Relaxed structures from a DFT study of an adlayer of NO on Ru(10-15)

They can include metastable forms and reference structures, such as a clean host or a free molecule. Learned potentials proposed many of the starting structures, and made any amorphous part.

A slab (N16O16Ru80), relaxed in rev-vdW-DF2 with the first 40 atoms held:
112
Lattice="12.5651 0 0 -1.1695 10.7792 0 0 0 22.5" pbc="T T F"
Ru 6.883 0.747 6
Ru 6.591 3.442 6
Ru 6.299 6.136 6
Ru 6.006 8.831 6
Ru 0.308 0.034 6.134
Ru 0.016 2.728 6.134
Ru -0.276 5.423 6.134
Ru -0.569 8.118 6.134
Ru 4.544 1.856 6.804
Ru 4.252 4.551 6.804
Ru 3.96 7.246 6.804
Ru 3.667 9.941 6.804
Ru 10.535 1.143 6.937
Ru 10.242 3.838 6.937
Ru 9.95 6.533 6.937
Ru 9.657 9.227 6.937
Ru 2.498 0.271 7.607
Ru 2.205 2.966 7.607
Ru 1.913 5.661 7.607
Ru 1.621 8.355 7.607
Ru 8.196 2.252 7.741
Ru 7.903 4.947 7.741
Ru 7.611 7.642 7.741
Ru 7.318 10.337 7.741
Ru 0.159 1.381 8.411
Ru -0.134 4.075 8.411
Ru -0.426 6.77 8.411
Ru -0.718 9.465 8.411
Ru 6.149 0.667 8.544
Ru 5.857 3.362 8.544
Ru 5.564 6.057 8.544
Ru 5.272 8.752 8.544
Ru 10.385 2.49 9.214
Ru 10.092 5.185 9.214
Ru 9.8 7.88 9.214
Ru 9.508 10.574 9.214
Ru 3.81 1.777 9.348
Ru 3.518 4.471 9.348
Ru 3.225 7.166 9.348
Ru 2.933 9.861 9.348
Ru 8.315 0.902 10.003
Ru 8.024 3.597 10.002
Ru 7.73 6.291 10.003
Ru 7.439 8.986 10.002
Ru 1.744 0.189 10.104
Ru 1.455 2.885 10.104
Ru 1.159 5.579 10.104
Ru 0.87 8.274 10.104
Ru 5.985 2.013 10.774
Ru 5.693 4.708 10.774
Ru 5.4 7.402 10.774
Ru 5.108 10.098 10.774
Ru 11.997 1.303 10.902
Ru 11.706 3.994 10.902
Ru 11.412 6.692 10.902
Ru 11.122 9.383 10.902
Ru 3.918 0.424 11.579
Ru 3.634 3.12 11.584
Ru 3.334 5.814 11.579
Ru 3.049 8.51 11.584
Ru 9.649 2.408 11.656
Ru 9.356 5.105 11.657
Ru 9.064 7.798 11.656
Ru 8.771 10.495 11.657
Ru 1.589 1.531 12.56
Ru 1.296 4.234 12.561
Ru 1.004 6.92 12.56
Ru 0.711 9.624 12.561
Ru 7.705 0.835 12.655
Ru 7.418 3.531 12.654
Ru 7.12 6.225 12.655
Ru 6.833 8.921 12.654
Ru 11.618 2.622 13.284
Ru 11.329 5.316 13.277
Ru 11.033 8.011 13.284
Ru 10.743 10.706 13.277
Ru 5.215 1.934 13.387
Ru 4.923 4.616 13.387
Ru 4.63 7.324 13.387
Ru 4.338 10.005 13.387
N 1.902 0.206 13.996
N 7.944 2.224 14.04
N 1.715 2.912 13.967
N 7.669 4.923 14.035
N 1.316 5.596 13.997
N 7.358 7.613 14.04
N 1.131 8.302 13.967
N 7.082 10.312 14.036
N 11.425 1.24 14.668
N 11.108 3.929 14.663
N 10.841 6.629 14.668
N 10.518 9.318 14.662
N 5.04 0.545 14.758
N 4.926 3.26 14.804
N 4.454 5.935 14.758
N 4.342 8.649 14.804
O 1.994 2.943 15.124
O 1.41 8.332 15.124
O 2.094 0.227 15.171
O 8.247 2.257 15.189
O 7.976 4.955 15.183
O 1.508 5.617 15.172
O 7.659 7.646 15.19
O 7.387 10.344 15.185
O 11.189 1.209 15.831
O 10.847 3.905 15.82
O 10.605 6.599 15.832
O 10.251 9.293 15.818
O 4.795 0.518 15.921
O 4.207 5.908 15.92
O 4.88 3.254 15.991
O 4.296 8.644 15.991

A slab (N18O18Ru80), relaxed in rev-vdW-DF2 with the first 40 atoms held:
116
Lattice="12.5651 0 0 -1.1695 10.7792 0 0 0 22.5" pbc="T T F"
Ru 6.883 0.747 6
Ru 6.591 3.442 6
Ru 6.299 6.136 6
Ru 6.006 8.831 6
Ru 0.308 0.034 6.134
Ru 0.016 2.728 6.134
Ru -0.276 5.423 6.134
Ru -0.569 8.118 6.134
Ru 4.544 1.856 6.804
Ru 4.252 4.551 6.804
Ru 3.96 7.246 6.804
Ru 3.667 9.941 6.804
Ru 10.535 1.143 6.937
Ru 10.242 3.838 6.937
Ru 9.95 6.533 6.937
Ru 9.657 9.227 6.937
Ru 2.498 0.271 7.607
Ru 2.205 2.966 7.607
Ru 1.913 5.661 7.607
Ru 1.621 8.355 7.607
Ru 8.196 2.252 7.741
Ru 7.903 4.947 7.741
Ru 7.611 7.642 7.741
Ru 7.318 10.337 7.741
Ru 0.159 1.381 8.411
Ru -0.134 4.075 8.411
Ru -0.426 6.77 8.411
Ru -0.718 9.465 8.411
Ru 6.149 0.667 8.544
Ru 5.857 3.362 8.544
Ru 5.564 6.057 8.544
Ru 5.272 8.752 8.544
Ru 10.385 2.49 9.214
Ru 10.092 5.185 9.214
Ru 9.8 7.88 9.214
Ru 9.508 10.574 9.214
Ru 3.81 1.777 9.348
Ru 3.518 4.471 9.348
Ru 3.225 7.166 9.348
Ru 2.933 9.861 9.348
Ru 8.359 0.901 9.998
Ru 8.058 3.593 9.999
Ru 7.72 6.297 9.978
Ru 7.454 9.007 10.026
Ru 1.761 0.203 10.09
Ru 1.477 2.878 10.091
Ru 1.187 5.601 10.107
Ru 0.897 8.258 10.107
Ru 5.968 2.011 10.796
Ru 5.664 4.726 10.814
Ru 5.389 7.405 10.833
Ru 5.079 10.091 10.781
Ru 11.986 1.302 10.921
Ru 11.683 3.991 10.932
Ru 11.409 6.683 10.894
Ru 11.098 9.365 10.929
Ru 3.939 0.475 11.559
Ru 3.668 3.086 11.563
Ru 9.386 5.064 11.673
Ru 9.083 7.85 11.679
Ru 9.621 2.41 11.795
Ru 3.371 5.781 11.762
Ru 3.059 8.514 11.751
Ru 8.768 10.466 11.813
Ru 1.29 4.167 12.379
Ru 0.686 9.681 12.365
Ru 7.604 0.875 12.549
Ru 1.629 1.545 12.45
Ru 0.968 6.896 12.489
Ru 7.35 3.476 12.559
Ru 7.098 6.224 12.641
Ru 6.718 8.946 12.576
N 9.038 6.434 13.056
Ru 11.454 5.215 13.273
Ru 11.227 8.05 13.321
Ru 5.141 1.938 13.444
Ru 11.886 2.621 13.4
Ru 11.054 10.723 13.424
Ru 5.112 4.612 13.513
N 2.198 5.588 13.492
Ru 4.825 7.335 13.509
N 1.84 8.458 13.482
Ru 4.407 10.075 13.452
N 8.603 2.284 13.661
N 9.15 10.269 13.704
N 1.676 0.148 13.981
N 1.396 2.926 13.983
N 7.084 4.723 14.14
O 9.843 6.504 14.12
N 6.802 7.636 14.15
N 6.268 10.426 14.15
N -0.137 6.704 14.306
O 2.406 5.571 14.69
O 2.008 8.517 14.685
N 4.897 0.573 14.816
O 8.961 2.306 14.817
N 11.391 4.033 14.775
O 8.738 9.89 14.756
N 11.844 1.347 14.861
N 4.698 3.215 14.856
N 4.781 5.959 14.948
N 4.38 8.663 14.906
N 11.271 9.156 14.853
O 2.125 0.195 15.099
O 1.798 2.987 15.114
O 7.546 4.756 15.256
O 7.245 7.679 15.271
O 6.536 10.56 15.319
O 0.193 6.691 15.463
O 11.217 4.067 15.943
O 4.685 0.521 15.979
O 11.819 1.323 16.041
O 4.457 3.201 16.015
O 11.431 9.175 16.019
O 4.886 5.964 16.122
O 4.459 8.709 16.081

A slab (N18O18Ru80), relaxed in rev-vdW-DF2 with the first 40 atoms held:
116
Lattice="12.5651 0 0 -1.1695 10.7792 0 0 0 22.5" pbc="T T F"
Ru 6.883 0.747 6
Ru 6.591 3.442 6
Ru 6.299 6.136 6
Ru 6.006 8.831 6
Ru 0.308 0.034 6.134
Ru 0.016 2.728 6.134
Ru -0.276 5.423 6.134
Ru -0.569 8.118 6.134
Ru 4.544 1.856 6.804
Ru 4.252 4.551 6.804
Ru 3.96 7.246 6.804
Ru 3.667 9.941 6.804
Ru 10.535 1.143 6.937
Ru 10.242 3.838 6.937
Ru 9.95 6.533 6.937
Ru 9.657 9.227 6.937
Ru 2.498 0.271 7.607
Ru 2.205 2.966 7.607
Ru 1.913 5.661 7.607
Ru 1.621 8.355 7.607
Ru 8.196 2.252 7.741
Ru 7.903 4.947 7.741
Ru 7.611 7.642 7.741
Ru 7.318 10.337 7.741
Ru 0.159 1.381 8.411
Ru -0.134 4.075 8.411
Ru -0.426 6.77 8.411
Ru -0.718 9.465 8.411
Ru 6.149 0.667 8.544
Ru 5.857 3.362 8.544
Ru 5.564 6.057 8.544
Ru 5.272 8.752 8.544
Ru 10.385 2.49 9.214
Ru 10.092 5.185 9.214
Ru 9.8 7.88 9.214
Ru 9.508 10.574 9.214
Ru 3.81 1.777 9.348
Ru 3.518 4.471 9.348
Ru 3.225 7.166 9.348
Ru 2.933 9.861 9.348
Ru 8.349 0.904 9.998
Ru 8.034 3.59 9.999
Ru 7.743 6.3 9.995
Ru 7.467 8.993 9.993
Ru 1.747 0.188 10.107
Ru 1.454 2.88 10.099
Ru 1.163 5.579 10.102
Ru 0.875 8.28 10.098
Ru 5.952 2.012 10.795
Ru 5.646 4.703 10.777
Ru 5.368 7.399 10.794
Ru 5.083 10.094 10.796
Ru 11.981 1.296 10.906
Ru 11.686 4.002 10.904
Ru 11.397 6.679 10.904
Ru 11.099 9.39 10.907
Ru 3.922 0.431 11.584
Ru 3.628 3.13 11.579
Ru 3.344 5.808 11.579
Ru 3.033 8.502 11.59
Ru 9.361 5.107 11.653
Ru 9.579 2.428 11.82
Ru 8.991 7.767 11.805
Ru 8.712 10.484 11.82
Ru 1.589 1.546 12.507
Ru 7.316 3.531 12.548
Ru 1.307 4.224 12.509
Ru 7.028 6.206 12.546
Ru 1.013 6.93 12.489
Ru 0.715 9.612 12.486
Ru 7.598 0.844 12.647
Ru 6.722 8.894 12.641
Ru 11.756 2.637 13.257
Ru 11.321 5.315 13.291
Ru 11.239 8.032 13.27
Ru 10.884 10.721 13.264
Ru 4.987 4.632 13.426
Ru 5.163 1.884 13.473
Ru 4.568 7.358 13.473
N 8.648 2.489 13.648
N 8.13 7.504 13.64
Ru 4.287 10.008 13.585
N 7.839 10.396 13.63
N 1.864 0.196 13.948
N 1.414 5.605 13.908
N 1.567 2.907 13.968
N 0.738 8.245 14.009
N 6.99 4.852 14.075
N 6.629 0.801 14.436
N 5.781 8.715 14.433
N 11.733 1.281 14.693
N 11.366 3.967 14.698
N 11.044 6.618 14.701
N 10.817 9.367 14.695
O 8.988 2.524 14.804
O 8.45 7.546 14.8
O 8.196 10.435 14.782
O 2.104 0.223 15.119
N 4.376 1.947 15.072
O 1.821 2.939 15.135
N 4.419 4.572 15.116
O 1.618 5.622 15.083
N 3.815 7.13 15.075
N 3.411 9.906 15.146
O 7.404 4.897 15.21
O 1.076 8.282 15.165
O 7.012 0.862 15.577
O 6.17 8.738 15.573
O 11.746 1.281 15.876
O 11.375 3.948 15.882
O 11.019 6.646 15.883
O 10.793 9.353 15.876
O 4.239 1.874 16.225
O 3.668 7.177 16.227
O 4.328 4.564 16.276
O 3.284 9.884 16.299

A slab (N20O20Ru80), relaxed in rev-vdW-DF2 with the first 40 atoms held:
120
Lattice="12.5651 0 0 -1.1695 10.7792 0 0 0 22.5" pbc="T T F"
Ru 6.883 0.747 6
Ru 6.591 3.442 6
Ru 6.299 6.136 6
Ru 6.006 8.831 6
Ru 0.308 0.034 6.134
Ru 0.016 2.728 6.134
Ru -0.276 5.423 6.134
Ru -0.569 8.118 6.134
Ru 4.544 1.856 6.804
Ru 4.252 4.551 6.804
Ru 3.96 7.246 6.804
Ru 3.667 9.941 6.804
Ru 10.535 1.143 6.937
Ru 10.242 3.838 6.937
Ru 9.95 6.533 6.937
Ru 9.657 9.227 6.937
Ru 2.498 0.271 7.607
Ru 2.205 2.966 7.607
Ru 1.913 5.661 7.607
Ru 1.621 8.355 7.607
Ru 8.196 2.252 7.741
Ru 7.903 4.947 7.741
Ru 7.611 7.642 7.741
Ru 7.318 10.337 7.741
Ru 0.159 1.381 8.411
Ru -0.134 4.075 8.411
Ru -0.426 6.77 8.411
Ru -0.718 9.465 8.411
Ru 6.149 0.667 8.544
Ru 5.857 3.362 8.544
Ru 5.564 6.057 8.544
Ru 5.272 8.752 8.544
Ru 10.385 2.49 9.214
Ru 10.092 5.185 9.214
Ru 9.8 7.88 9.214
Ru 9.508 10.574 9.214
Ru 3.81 1.777 9.348
Ru 3.518 4.471 9.348
Ru 3.225 7.166 9.348
Ru 2.933 9.861 9.348
Ru 8.349 0.906 9.998
Ru 8.042 3.602 9.992
Ru 7.751 6.292 9.993
Ru 7.471 8.99 9.997
Ru 1.749 0.19 10.091
Ru 1.452 2.886 10.091
Ru 1.163 5.579 10.09
Ru 0.87 8.272 10.093
Ru 5.952 2.013 10.797
Ru 5.658 4.702 10.788
Ru 5.366 7.398 10.797
Ru 5.069 10.092 10.795
Ru 11.976 1.299 10.918
Ru 11.677 3.988 10.915
Ru 11.385 6.692 10.914
Ru 11.099 9.384 10.918
Ru 3.922 0.425 11.57
Ru 3.616 3.124 11.567
Ru 3.324 5.81 11.562
Ru 3.043 8.507 11.573
Ru 9.563 2.422 11.795
Ru 9.257 5.095 11.808
Ru 8.983 7.77 11.795
Ru 8.704 10.487 11.812
Ru 1.311 4.23 12.44
Ru 1.018 6.926 12.44
Ru 1.621 1.529 12.466
Ru 0.742 9.632 12.467
Ru 7.235 3.454 12.585
Ru 6.928 6.263 12.585
Ru 7.6 0.817 12.662
Ru 6.721 8.915 12.661
Ru 11.857 2.652 13.335
Ru 11.273 8.034 13.334
Ru 10.9 10.725 13.27
Ru 11.51 5.338 13.418
Ru 4.513 7.315 13.549
Ru 5.112 1.914 13.558
N 8.726 2.368 13.611
Ru 4.827 4.616 13.553
N 8.155 7.641 13.611
Ru 4.254 10.006 13.583
N 7.847 10.393 13.636
N 9.543 5.125 13.703
N 1.864 0.202 13.932
N 1.436 2.883 13.955
N 1.038 5.565 13.955
N 0.848 8.271 13.956
N 6.631 0.731 14.448
N 6.393 3.458 14.395
N 6.109 6.071 14.393
N 5.752 8.784 14.444
N 11.736 1.231 14.715
N 10.85 9.397 14.714
O 9.077 2.395 14.767
N 11.575 3.878 14.819
O 8.984 5.064 14.755
N 11.261 6.777 14.819
O 8.502 7.692 14.766
O 8.203 10.431 14.789
O 2.104 0.23 15.106
N 4.263 1.835 15.144
O 1.786 2.922 15.107
N 3.962 4.522 15.131
O 1.443 5.608 15.096
N 3.653 7.204 15.124
O 1.196 8.307 15.109
N 3.383 9.907 15.156
O 6.765 3.487 15.536
O 6.473 6.13 15.535
O 7.008 0.781 15.589
O 6.13 8.811 15.586
O 11.708 1.22 15.896
O 10.818 9.401 15.895
O 11.587 3.885 15.998
O 11.276 6.773 15.999
O 4.237 1.839 16.306
O 3.872 4.516 16.286
O 3.6 7.187 16.285
O 3.312 9.894 16.313

A slab (N20O20Ru80), relaxed in rev-vdW-DF2 with the first 40 atoms held:
120
Lattice="12.5651 0 0 -1.1695 10.7792 0 0 0 22.5" pbc="T T F"
Ru 6.883 0.747 6
Ru 6.591 3.442 6
Ru 6.299 6.136 6
Ru 6.006 8.831 6
Ru 0.308 0.034 6.134
Ru 0.016 2.728 6.134
Ru -0.276 5.423 6.134
Ru -0.569 8.118 6.134
Ru 4.544 1.856 6.804
Ru 4.252 4.551 6.804
Ru 3.96 7.246 6.804
Ru 3.667 9.941 6.804
Ru 10.535 1.143 6.937
Ru 10.242 3.838 6.937
Ru 9.95 6.533 6.937
Ru 9.657 9.227 6.937
Ru 2.498 0.271 7.607
Ru 2.205 2.966 7.607
Ru 1.913 5.661 7.607
Ru 1.621 8.355 7.607
Ru 8.196 2.252 7.741
Ru 7.903 4.947 7.741
Ru 7.611 7.642 7.741
Ru 7.318 10.337 7.741
Ru 0.159 1.381 8.411
Ru -0.134 4.075 8.411
Ru -0.426 6.77 8.411
Ru -0.718 9.465 8.411
Ru 6.149 0.667 8.544
Ru 5.857 3.362 8.544
Ru 5.564 6.057 8.544
Ru 5.272 8.752 8.544
Ru 10.385 2.49 9.214
Ru 10.092 5.185 9.214
Ru 9.8 7.88 9.214
Ru 9.508 10.574 9.214
Ru 3.81 1.777 9.348
Ru 3.518 4.471 9.348
Ru 3.225 7.166 9.348
Ru 2.933 9.861 9.348
Ru 8.351 0.907 10.001
Ru 8.042 3.595 9.991
Ru 7.75 6.286 9.979
Ru 7.466 8.998 9.994
Ru 1.753 0.189 10.098
Ru 1.451 2.891 10.1
Ru 1.158 5.575 10.102
Ru 0.866 8.274 10.106
Ru 5.946 2.012 10.799
Ru 5.657 4.707 10.786
Ru 5.413 7.402 10.774
Ru 5.067 10.087 10.796
Ru 11.991 1.301 10.911
Ru 11.684 3.985 10.908
Ru 11.353 6.691 10.912
Ru 11.102 9.385 10.913
Ru 3.924 0.435 11.579
Ru 3.623 3.118 11.574
Ru 3.321 5.807 11.627
Ru 3.047 8.522 11.623
Ru 9.573 2.416 11.804
Ru 9.265 5.084 11.781
Ru 8.998 7.77 11.757
Ru 8.733 10.504 11.796
Ru 1.636 1.537 12.506
Ru 1.282 4.21 12.477
Ru 7.001 6.256 12.539
Ru 1.009 6.924 12.48
Ru 0.728 9.655 12.483
Ru 7.24 3.454 12.581
Ru 7.611 0.806 12.656
Ru 6.794 8.919 12.663
Ru 11.781 2.625 13.31
N 2.841 7.113 13.292
Ru 11.263 8.018 13.339
Ru 10.887 10.716 13.273
Ru 11.47 5.323 13.396
Ru 4.848 7.361 13.389
Ru 4.894 4.631 13.55
Ru 5.126 1.916 13.565
N 8.702 2.357 13.613
N 8.198 7.657 13.61
Ru 4.302 10.01 13.585
N 7.854 10.403 13.632
N 9.5 5.104 13.682
N 1.921 0.214 13.948
N 1.628 2.912 13.94
N 0.855 5.486 14.025
N 0.596 8.333 14.037
N 6.396 3.474 14.41
N 6.136 6.124 14.411
N 6.635 0.719 14.46
N 5.784 8.767 14.489
O 3.091 7.131 14.559
N 11.798 1.244 14.713
O 8.95 5.037 14.737
N 10.755 9.418 14.706
O 9.059 2.38 14.766
N 11.483 3.818 14.789
N 11.135 6.758 14.809
O 8.521 7.687 14.773
O 8.213 10.459 14.785
O 2.151 0.241 15.122
O 1.883 2.949 15.108
N 3.986 4.703 15.109
N 3.412 9.752 15.13
N 4.3 1.849 15.161
O 1.227 5.533 15.174
O 0.953 8.361 15.188
O 6.783 3.493 15.546
O 6.529 6.153 15.546
O 7.024 0.782 15.597
O 6.156 8.814 15.632
O 11.856 1.239 15.894
O 10.683 9.399 15.884
O 11.447 3.845 15.968
O 11.101 6.735 15.986
O 4.295 1.867 16.324
O 3.85 4.806 16.253
O 3.299 9.636 16.275

A slab (N20O20Ru80), relaxed in rev-vdW-DF2 with the first 40 atoms held:
120
Lattice="12.5651 0 0 -1.1695 10.7792 0 0 0 22.5" pbc="T T F"
Ru 6.883 0.747 6
Ru 6.591 3.442 6
Ru 6.299 6.136 6
Ru 6.006 8.831 6
Ru 0.308 0.034 6.134
Ru 0.016 2.728 6.134
Ru -0.276 5.423 6.134
Ru -0.569 8.118 6.134
Ru 4.544 1.856 6.804
Ru 4.252 4.551 6.804
Ru 3.96 7.246 6.804
Ru 3.667 9.941 6.804
Ru 10.535 1.143 6.937
Ru 10.242 3.838 6.937
Ru 9.95 6.533 6.937
Ru 9.657 9.227 6.937
Ru 2.498 0.271 7.607
Ru 2.205 2.966 7.607
Ru 1.913 5.661 7.607
Ru 1.621 8.355 7.607
Ru 8.196 2.252 7.741
Ru 7.903 4.947 7.741
Ru 7.611 7.642 7.741
Ru 7.318 10.337 7.741
Ru 0.159 1.381 8.411
Ru -0.134 4.075 8.411
Ru -0.426 6.77 8.411
Ru -0.718 9.465 8.411
Ru 6.149 0.667 8.544
Ru 5.857 3.362 8.544
Ru 5.564 6.057 8.544
Ru 5.272 8.752 8.544
Ru 10.385 2.49 9.214
Ru 10.092 5.185 9.214
Ru 9.8 7.88 9.214
Ru 9.508 10.574 9.214
Ru 3.81 1.777 9.348
Ru 3.518 4.471 9.348
Ru 3.225 7.166 9.348
Ru 2.933 9.861 9.348
Ru 8.349 0.906 9.998
Ru 8.042 3.602 9.993
Ru 7.752 6.292 9.993
Ru 7.47 8.99 9.998
Ru 1.749 0.19 10.091
Ru 1.451 2.886 10.091
Ru 1.163 5.579 10.09
Ru 0.869 8.272 10.093
Ru 5.952 2.013 10.796
Ru 5.658 4.702 10.788
Ru 5.366 7.398 10.797
Ru 5.07 10.092 10.794
Ru 11.977 1.298 10.918
Ru 11.676 3.988 10.915
Ru 11.384 6.692 10.914
Ru 11.099 9.384 10.918
Ru 3.922 0.425 11.571
Ru 3.616 3.124 11.567
Ru 3.324 5.81 11.562
Ru 3.042 8.506 11.573
Ru 9.563 2.422 11.796
Ru 9.257 5.094 11.81
Ru 8.982 7.77 11.795
Ru 8.705 10.487 11.813
Ru 1.309 4.229 12.44
Ru 1.017 6.927 12.439
Ru 1.622 1.529 12.467
Ru 0.743 9.632 12.468
Ru 7.235 3.453 12.585
Ru 6.928 6.263 12.585
Ru 7.6 0.817 12.663
Ru 6.721 8.915 12.661
Ru 11.857 2.652 13.335
Ru 11.274 8.035 13.335
Ru 10.896 10.724 13.27
Ru 11.51 5.338 13.419
Ru 5.112 1.913 13.557
N 8.726 2.367 13.612
Ru 4.827 4.615 13.554
Ru 4.512 7.314 13.55
N 8.155 7.641 13.612
Ru 4.254 10.005 13.582
N 7.845 10.393 13.635
N 9.541 5.124 13.704
N 1.877 0.204 13.93
N 1.434 2.883 13.955
N 1.041 5.566 13.954
N 0.843 8.271 13.956
N 6.63 0.731 14.448
N 6.392 3.458 14.395
N 6.108 6.071 14.394
N 5.752 8.783 14.444
N 11.735 1.231 14.715
N 10.85 9.398 14.715
O 9.077 2.393 14.768
N 11.576 3.879 14.819
O 8.986 5.064 14.757
N 11.261 6.776 14.82
O 8.501 7.692 14.767
O 8.203 10.431 14.788
O 2.109 0.231 15.105
N 4.264 1.835 15.144
O 1.784 2.922 15.108
N 3.961 4.523 15.132
O 1.445 5.609 15.095
N 3.65 7.205 15.124
O 1.193 8.307 15.109
N 3.385 9.908 15.156
O 6.764 3.486 15.537
O 6.473 6.13 15.536
O 7.007 0.78 15.589
O 6.129 8.812 15.586
O 11.706 1.221 15.896
O 10.821 9.401 15.896
O 11.589 3.886 15.999
O 11.274 6.773 16
O 4.242 1.843 16.306
O 3.872 4.519 16.287
O 3.593 7.19 16.285
O 3.317 9.896 16.314

A slab (N24O24Ru80), relaxed in rev-vdW-DF2 with the first 40 atoms held:
128
Lattice="12.5651 0 0 -1.1695 10.7792 0 0 0 22.5" pbc="T T F"
Ru 6.883 0.747 6
Ru 6.591 3.442 6
Ru 6.299 6.136 6
Ru 6.006 8.831 6
Ru 0.308 0.034 6.134
Ru 0.016 2.728 6.134
Ru -0.276 5.423 6.134
Ru -0.569 8.118 6.134
Ru 4.544 1.856 6.804
Ru 4.252 4.551 6.804
Ru 3.96 7.246 6.804
Ru 3.667 9.941 6.804
Ru 10.535 1.143 6.937
Ru 10.242 3.838 6.937
Ru 9.95 6.533 6.937
Ru 9.657 9.227 6.937
Ru 2.498 0.271 7.607
Ru 2.205 2.966 7.607
Ru 1.913 5.661 7.607
Ru 1.621 8.355 7.607
Ru 8.196 2.252 7.741
Ru 7.903 4.947 7.741
Ru 7.611 7.642 7.741
Ru 7.318 10.337 7.741
Ru 0.159 1.381 8.411
Ru -0.134 4.075 8.411
Ru -0.426 6.77 8.411
Ru -0.718 9.465 8.411
Ru 6.149 0.667 8.544
Ru 5.857 3.362 8.544
Ru 5.564 6.057 8.544
Ru 5.272 8.752 8.544
Ru 10.385 2.49 9.214
Ru 10.092 5.185 9.214
Ru 9.8 7.88 9.214
Ru 9.508 10.574 9.214
Ru 3.81 1.777 9.348
Ru 3.518 4.471 9.348
Ru 3.225 7.166 9.348
Ru 2.933 9.861 9.348
Ru 8.34 0.904 9.979
Ru 8.047 3.599 9.979
Ru 7.755 6.293 9.979
Ru 7.463 8.988 9.979
Ru 1.769 0.191 10.107
Ru 1.477 2.886 10.107
Ru 1.184 5.581 10.107
Ru 0.892 8.276 10.107
Ru 5.946 2.008 10.795
Ru 5.654 4.702 10.795
Ru 5.362 7.397 10.795
Ru 5.069 10.092 10.795
Ru 11.946 1.296 10.904
Ru 11.654 3.991 10.904
Ru 11.361 6.685 10.904
Ru 11.069 9.38 10.904
Ru 3.965 0.429 11.706
Ru 9.62 2.406 11.745
Ru 3.672 3.124 11.706
Ru 9.327 5.101 11.745
Ru 3.38 5.819 11.706
Ru 9.035 7.795 11.745
Ru 3.087 8.514 11.706
Ru 8.743 10.49 11.745
Ru 1.541 1.53 12.425
Ru 1.249 4.225 12.425
Ru 0.957 6.92 12.425
Ru 0.664 9.615 12.425
Ru 7.693 0.832 12.608
Ru 7.4 3.527 12.608
Ru 7.108 6.222 12.608
Ru 6.816 8.917 12.608
N 2.821 0.306 13.417
Ru 11.766 2.64 13.383
N 2.529 3.001 13.417
Ru 11.473 5.335 13.384
N 2.237 5.696 13.417
Ru 11.181 8.03 13.383
N 1.944 8.39 13.417
Ru 10.89 10.725 13.382
Ru 5.395 1.947 13.538
Ru 5.103 4.642 13.538
Ru 4.81 7.337 13.538
Ru 4.518 10.032 13.538
N 8.727 2.307 13.59
N 8.434 5.002 13.59
N 8.142 7.696 13.59
N 7.85 10.391 13.59
N 0.56 1.425 14.286
N 0.268 4.119 14.287
N -0.025 6.814 14.286
N -0.318 9.509 14.286
N 6.763 0.732 14.473
N 6.47 3.426 14.473
N 6.178 6.121 14.473
N 5.886 8.816 14.473
O 2.975 0.323 14.627
O 2.683 3.018 14.627
O 2.39 5.713 14.627
O 2.098 8.407 14.627
O 8.942 2.331 14.787
O 8.649 5.025 14.787
O 8.357 7.719 14.787
O 8.065 10.415 14.787
N 10.966 2.555 15.056
N 10.674 5.25 15.056
N 10.381 7.945 15.056
N 10.087 10.64 15.055
N 4.542 1.854 15.164
N 4.249 4.55 15.164
N 3.957 7.244 15.164
N 3.664 9.939 15.163
O 0.939 1.466 15.428
O 0.647 4.161 15.429
O 0.354 6.856 15.428
O 0.062 9.551 15.428
O 7.144 0.773 15.613
O 6.851 3.468 15.613
O 6.559 6.162 15.613
O 6.267 8.857 15.613
O 11.11 2.573 16.206
O 10.817 5.268 16.207
O 10.525 7.963 16.206
O 10.233 10.658 16.205
O 4.54 1.855 16.319
O 4.248 4.549 16.319
O 3.955 7.244 16.319
O 3.663 9.939 16.319
